Relaxed structures: Fm-3m LiF(100) on Pnma P2O5(100)

9 cells of LiF(100) on 2 of P2O5(100), with [02-1] along [011]; the film is strained by +2.6% and −4.5% in the plane and +0.8% along its normal. The learned potential PET-MAD placed the film on the substrate, for up to three pairs of terminations. DFT then relaxed up to 6 Å on each side of the interface, with the rest of the substrate held and the rest of the film rigid, and the same atoms of each slab alone.

The interface (81 F, 81 Li, 80 O and 32 P atoms), relaxed in r2SCAN+rVV10:
274
Lattice="4.8876 7.0947 0 -4.8876 7.0947 0 0 0 50.4" pbc="T T F"
O -1.237 6.561 6.588
O 3.651 6.561 6.588
P -1.222 5.934 7.881
P 3.666 5.934 7.881
O -2.437 4.96 8.18
O 0.006 4.971 8.163
O 2.451 4.96 8.18
O 0.006 12.065 8.163
O -1.222 2.228 8.288
O -1.222 9.322 8.288
P 1.223 4.912 9.171
O -1.22 6.874 9.165
O 3.667 6.874 9.165
P 1.223 12.006 9.171
P -1.223 8.434 9.424
P 3.665 8.434 9.424
O 1.217 3.374 9.522
O 1.217 10.468 9.522
O -3.668 5.878 10.245
O 1.219 5.878 10.245
O 0.008 1.429 10.414
O -2.454 8.523 10.413
O 0.008 8.523 10.414
O 2.433 8.523 10.413
P 1.22 2.371 10.732
P 1.22 9.466 10.732
O -1.222 4.155 11.082
O -1.222 11.25 11.082
O 1.221 2.894 12.089
O 1.221 9.989 12.089
P -1.221 4.648 12.451
P -1.221 11.743 12.451
O -2.437 5.58 12.799
O -0.007 5.58 12.799
O 2.451 5.58 12.799
O -0.007 12.675 12.799
O -1.222 8.222 12.882
O 3.666 8.222 12.882
O -1.222 3.616 13.63
O -1.222 10.711 13.63
P -3.666 5.626 13.779
P 1.222 5.626 13.779
P -1.222 2.079 13.963
P -1.222 9.174 13.963
O -3.666 7.163 14.112
O 1.222 7.163 14.112
O 0.007 2.033 14.943
O 1.222 4.675 14.86
O -2.451 9.127 14.943
O 0.007 9.127 14.943
O 2.436 9.127 14.943
O 1.222 11.77 14.86
P -3.666 8.202 15.284
P 1.222 8.202 15.284
O -1.222 6.475 15.612
O 3.666 6.475 15.612
O -3.666 7.714 16.653
O 1.222 7.714 16.653
P -1.222 5.988 16.981
P 3.666 5.988 16.981
O -2.437 5.062 17.322
O -0.007 5.062 17.322
O 2.451 5.062 17.322
O -0.007 12.157 17.322
O -1.222 2.42 17.405
O -1.222 9.515 17.405
O -1.222 7.026 18.153
O 3.666 7.026 18.153
P 1.222 5.016 18.302
P 1.222 12.111 18.302
P -1.222 8.563 18.486
P 3.666 8.563 18.486
O 1.222 3.479 18.635
O 1.222 10.574 18.635
O -3.666 5.967 19.383
O 1.222 5.967 19.383
O 0.007 1.515 19.466
O -2.451 8.61 19.466
O 0.007 8.61 19.466
O 2.437 8.61 19.466
P 1.222 2.446 19.816
P 1.222 9.541 19.815
O -1.211 4.203 20.119
O -1.238 11.213 20.208
O 1.214 2.939 21.185
O 1.23 10.036 21.184
P -1.212 4.726 21.477
P -1.231 11.759 21.557
O -2.433 5.658 21.798
O -0.006 5.674 21.806
O -0.013 12.707 21.838
O 2.458 5.632 21.858
O 3.664 8.302 21.979
O -1.226 8.298 22.054
O -1.196 3.721 22.68
P -3.654 5.737 22.8
P 1.208 5.75 22.818
O -1.237 10.784 22.798
P -1.224 2.189 23.039
O -3.674 7.307 23.022
O 1.219 7.315 23.058
P -1.235 9.243 23.148
O 1.267 11.953 23.943
O -0.011 2.122 24.048
O 1.173 4.865 23.957
O 2.418 9.272 24.003
O -2.457 9.155 24.149
O -0.02 9.168 24.158
P -3.715 8.205 24.336
P 1.261 8.252 24.345
O -3.791 7.483 25.574
O 1.386 7.582 25.61
F -0.646 4.48 27.73
Li -4.154 7.24 27.688
F 3.703 7.64 27.717
Li 1.786 7.998 27.718
F 2.068 10.001 27.685
F -1.724 10.787 27.722
F 0.446 12.358 27.741
F 0.987 2.158 27.754
Li -0.92 2.513 27.833
Li 1.26 4.099 27.837
Li -2.544 4.885 27.805
Li 3.434 5.667 27.824
F 1.535 6.021 27.828
Li -0.355 6.448 27.841
F -2.237 6.84 27.787
F -0.128 8.447 27.777
Li 0.171 10.403 27.834
Li -2.006 8.819 27.865
Li 3.704 7.633 29.74
Li 0.981 2.111 29.768
F -0.92 2.515 29.767
F 1.259 4.081 29.79
Li -0.642 4.484 29.773
F -2.541 4.866 29.768
F 3.44 5.661 29.778
Li 1.536 6.064 29.778
F -0.37 6.45 29.792
Li -2.276 6.846 29.764
F -4.172 7.247 29.758
F 1.805 8.036 29.761
Li -0.093 8.422 29.768
F -2.003 8.827 29.789
Li 2.069 9.99 29.758
F 0.174 10.4 29.773
Li -1.728 10.794 29.779
Li 0.451 12.381 29.756
F 0.985 2.116 31.774
Li -0.915 2.51 31.774
Li 1.259 4.087 31.777
F -0.643 4.481 31.774
Li -2.543 4.875 31.773
Li 3.435 5.668 31.775
F 1.533 6.06 31.774
Li -0.371 6.454 31.777
F -2.273 6.847 31.771
Li -4.173 7.243 31.768
F 3.703 7.637 31.767
Li 1.805 8.031 31.769
F -0.097 8.425 31.772
Li -2 8.818 31.777
F 2.073 10 31.77
Li 0.175 10.397 31.774
F -1.726 10.79 31.776
F 0.447 12.367 31.77
Li 0.988 2.118 33.773
F -0.913 2.512 33.773
F 1.259 4.089 33.773
Li -0.641 4.483 33.773
F -2.542 4.877 33.773
F 3.432 5.666 33.773
Li 1.531 6.06 33.773
F -0.37 6.454 33.773
Li -2.271 6.848 33.773
F -4.171 7.242 33.773
Li 3.703 7.636 33.773
F 1.802 8.03 33.773
Li -0.098 8.425 33.773
F -1.999 8.819 33.773
Li 2.074 10.001 33.773
F 0.173 10.395 33.773
Li -1.728 10.789 33.773
Li 0.445 12.366 33.773
F 0.988 2.118 35.77
Li -0.913 2.512 35.77
Li 1.259 4.089 35.77
F -0.641 4.483 35.77
Li -2.542 4.877 35.77
Li 3.432 5.666 35.77
F 1.531 6.06 35.77
Li -0.37 6.454 35.77
F -2.271 6.848 35.77
Li -4.171 7.242 35.77
F 3.703 7.636 35.77
Li 1.802 8.03 35.77
F -0.098 8.425 35.77
Li -1.999 8.819 35.77
F 2.074 10.001 35.77
Li 0.173 10.395 35.77
F -1.728 10.789 35.77
F 0.445 12.366 35.77
Li 0.988 2.118 37.768
F -0.913 2.512 37.768
F 1.259 4.089 37.768
Li -0.641 4.483 37.768
F -2.542 4.877 37.768
F 3.432 5.666 37.768
Li 1.531 6.06 37.768
F -0.37 6.454 37.768
Li -2.271 6.848 37.768
F -4.171 7.242 37.768
Li 3.703 7.636 37.768
F 1.802 8.03 37.768
Li -0.098 8.425 37.768
F -1.999 8.819 37.768
Li 2.074 10.001 37.768
F 0.173 10.395 37.768
Li -1.728 10.789 37.768
Li 0.445 12.366 37.768
F 0.988 2.118 39.766
Li -0.913 2.512 39.766
Li 1.259 4.089 39.766
F -0.641 4.483 39.766
Li -2.542 4.877 39.766
Li 3.432 5.666 39.766
F 1.531 6.06 39.766
Li -0.37 6.454 39.766
F -2.271 6.848 39.766
Li -4.171 7.242 39.766
F 3.703 7.636 39.766
Li 1.802 8.03 39.766
F -0.098 8.425 39.766
Li -1.999 8.819 39.766
F 2.074 10.001 39.766
Li 0.173 10.395 39.766
F -1.728 10.789 39.766
F 0.445 12.366 39.766
Li 0.992 2.12 41.773
F -0.911 2.513 41.766
F 1.261 4.089 41.766
Li -0.638 4.485 41.773
F -2.54 4.877 41.766
F 3.434 5.666 41.766
Li 1.535 6.062 41.773
F -0.368 6.454 41.766
Li -2.267 6.85 41.773
F -4.169 7.242 41.766
Li 3.707 7.638 41.773
F 1.804 8.031 41.766
Li -0.094 8.427 41.773
F -1.997 8.819 41.766
Li 2.078 10.003 41.773
F 0.175 10.396 41.766
Li -1.724 10.791 41.773
Li 0.449 12.368 41.773
Li -0.911 2.51 43.718
Li 1.262 4.087 43.718
Li -2.54 4.875 43.718
Li 3.434 5.664 43.718
Li -0.368 6.452 43.718
Li -4.169 7.24 43.718
Li 1.805 8.028 43.718
Li -1.997 8.817 43.718
Li 0.176 10.393 43.718
F 0.991 2.119 43.8
F -0.638 4.483 43.8
F 1.534 6.06 43.8
F -2.268 6.848 43.8
F 3.706 7.637 43.8
F -0.095 8.425 43.8
F 2.077 10.002 43.8
F -1.724 10.79 43.8
F 0.448 12.366 43.8

The strained slab of Fm-3m LiF(100) alone (81 F and 81 Li atoms), relaxed in r2SCAN+rVV10:
162
Lattice="4.8876 7.0947 0 -4.8876 7.0947 0 0 0 30.24" pbc="T T F"
F 0.988 2.119 7.103
F -0.641 4.484 7.103
F 1.531 6.061 7.103
F -2.27 6.849 7.103
F 3.703 7.638 7.103
F -0.098 8.426 7.103
F 2.074 10.002 7.103
F -1.727 10.791 7.103
F 0.445 12.367 7.103
Li -0.912 2.512 7.162
Li 1.26 4.089 7.162
Li -2.542 4.877 7.162
Li 3.432 5.665 7.162
Li -0.369 6.454 7.162
Li -4.171 7.242 7.162
Li 1.803 8.03 7.162
Li -1.999 8.819 7.162
Li 0.174 10.395 7.162
Li 0.987 2.119 9.114
F -0.913 2.514 9.128
F 1.259 4.09 9.128
Li -0.642 4.484 9.114
F -2.542 4.879 9.128
F 3.432 5.667 9.128
Li 1.531 6.06 9.114
F -0.37 6.455 9.128
Li -2.271 6.848 9.114
F -4.171 7.244 9.128
Li 3.703 7.637 9.114
F 1.802 8.032 9.128
Li -0.099 8.425 9.114
F -1.999 8.82 9.128
Li 2.074 10.002 9.114
F 0.173 10.397 9.128
Li -1.728 10.79 9.114
Li 0.444 12.367 9.114
F 0.987 2.12 11.122
Li -0.914 2.513 11.123
Li 1.258 4.09 11.123
F -0.642 4.485 11.122
Li -2.543 4.878 11.123
Li 3.431 5.667 11.123
F 1.53 6.062 11.122
Li -0.371 6.455 11.123
F -2.271 6.85 11.122
Li -4.172 7.243 11.123
F 3.703 7.638 11.122
Li 1.801 8.031 11.123
F -0.099 8.427 11.122
Li -2 8.82 11.123
F 2.074 10.003 11.122
Li 0.172 10.396 11.123
F -1.728 10.791 11.122
F 0.444 12.368 11.122
Li 0.987 2.121 13.123
F -0.914 2.515 13.123
F 1.258 4.091 13.123
Li -0.642 4.486 13.123
F -2.543 4.88 13.123
F 3.43 5.668 13.123
Li 1.53 6.062 13.123
F -0.371 6.456 13.123
Li -2.272 6.85 13.123
F -4.172 7.245 13.123
Li 3.702 7.639 13.123
F 1.801 8.033 13.123
Li -0.099 8.427 13.123
F -2 8.821 13.123
Li 2.073 10.004 13.123
F 0.172 10.398 13.123
Li -1.728 10.792 13.123
Li 0.444 12.368 13.123
F 0.987 2.121 15.121
Li -0.914 2.515 15.121
Li 1.258 4.091 15.121
F -0.642 4.486 15.121
Li -2.543 4.88 15.121
Li 3.43 5.668 15.121
F 1.53 6.062 15.121
Li -0.371 6.456 15.121
F -2.272 6.85 15.121
Li -4.172 7.245 15.121
F 3.702 7.639 15.121
Li 1.801 8.033 15.121
F -0.099 8.427 15.121
Li -2 8.821 15.121
F 2.073 10.004 15.121
Li 0.172 10.398 15.121
F -1.728 10.792 15.121
F 0.444 12.368 15.121
Li 0.987 2.121 17.119
F -0.914 2.515 17.119
F 1.258 4.091 17.119
Li -0.642 4.486 17.119
F -2.543 4.88 17.119
F 3.43 5.668 17.119
Li 1.53 6.062 17.119
F -0.371 6.456 17.119
Li -2.272 6.85 17.119
F -4.172 7.245 17.119
Li 3.702 7.639 17.119
F 1.801 8.033 17.119
Li -0.099 8.427 17.119
F -2 8.821 17.119
Li 2.073 10.004 17.119
F 0.172 10.398 17.119
Li -1.728 10.792 17.119
Li 0.444 12.368 17.119
F 0.987 2.121 19.117
Li -0.914 2.515 19.117
Li 1.258 4.091 19.117
F -0.642 4.486 19.117
Li -2.543 4.88 19.117
Li 3.43 5.668 19.117
F 1.53 6.062 19.117
Li -0.371 6.456 19.117
F -2.272 6.85 19.117
Li -4.172 7.245 19.117
F 3.702 7.639 19.117
Li 1.801 8.033 19.117
F -0.099 8.427 19.117
Li -2 8.821 19.117
F 2.073 10.004 19.117
Li 0.172 10.398 19.117
F -1.728 10.792 19.117
F 0.444 12.368 19.117
Li 0.991 2.123 21.124
F -0.912 2.515 21.117
F 1.26 4.092 21.117
Li -0.639 4.487 21.124
F -2.541 4.88 21.117
F 3.433 5.668 21.117
Li 1.534 6.064 21.124
F -0.369 6.457 21.117
Li -2.268 6.852 21.124
F -4.17 7.245 21.117
Li 3.706 7.641 21.124
F 1.803 8.033 21.117
Li -0.095 8.429 21.124
F -1.998 8.821 21.117
Li 2.077 10.006 21.124
F 0.174 10.398 21.117
Li -1.725 10.794 21.124
Li 0.447 12.37 21.124
Li -0.912 2.513 23.069
Li 1.261 4.09 23.069
Li -2.541 4.878 23.069
Li 3.433 5.666 23.069
Li -0.368 6.454 23.069
Li -4.17 7.243 23.069
Li 1.804 8.031 23.069
Li -1.998 8.819 23.069
Li 0.175 10.396 23.069
F 0.99 2.121 23.151
F -0.639 4.486 23.151
F 1.533 6.063 23.151
F -2.269 6.851 23.151
F 3.705 7.639 23.151
F -0.096 8.427 23.151
F 2.076 10.004 23.151
F -1.725 10.792 23.151
F 0.447 12.369 23.151
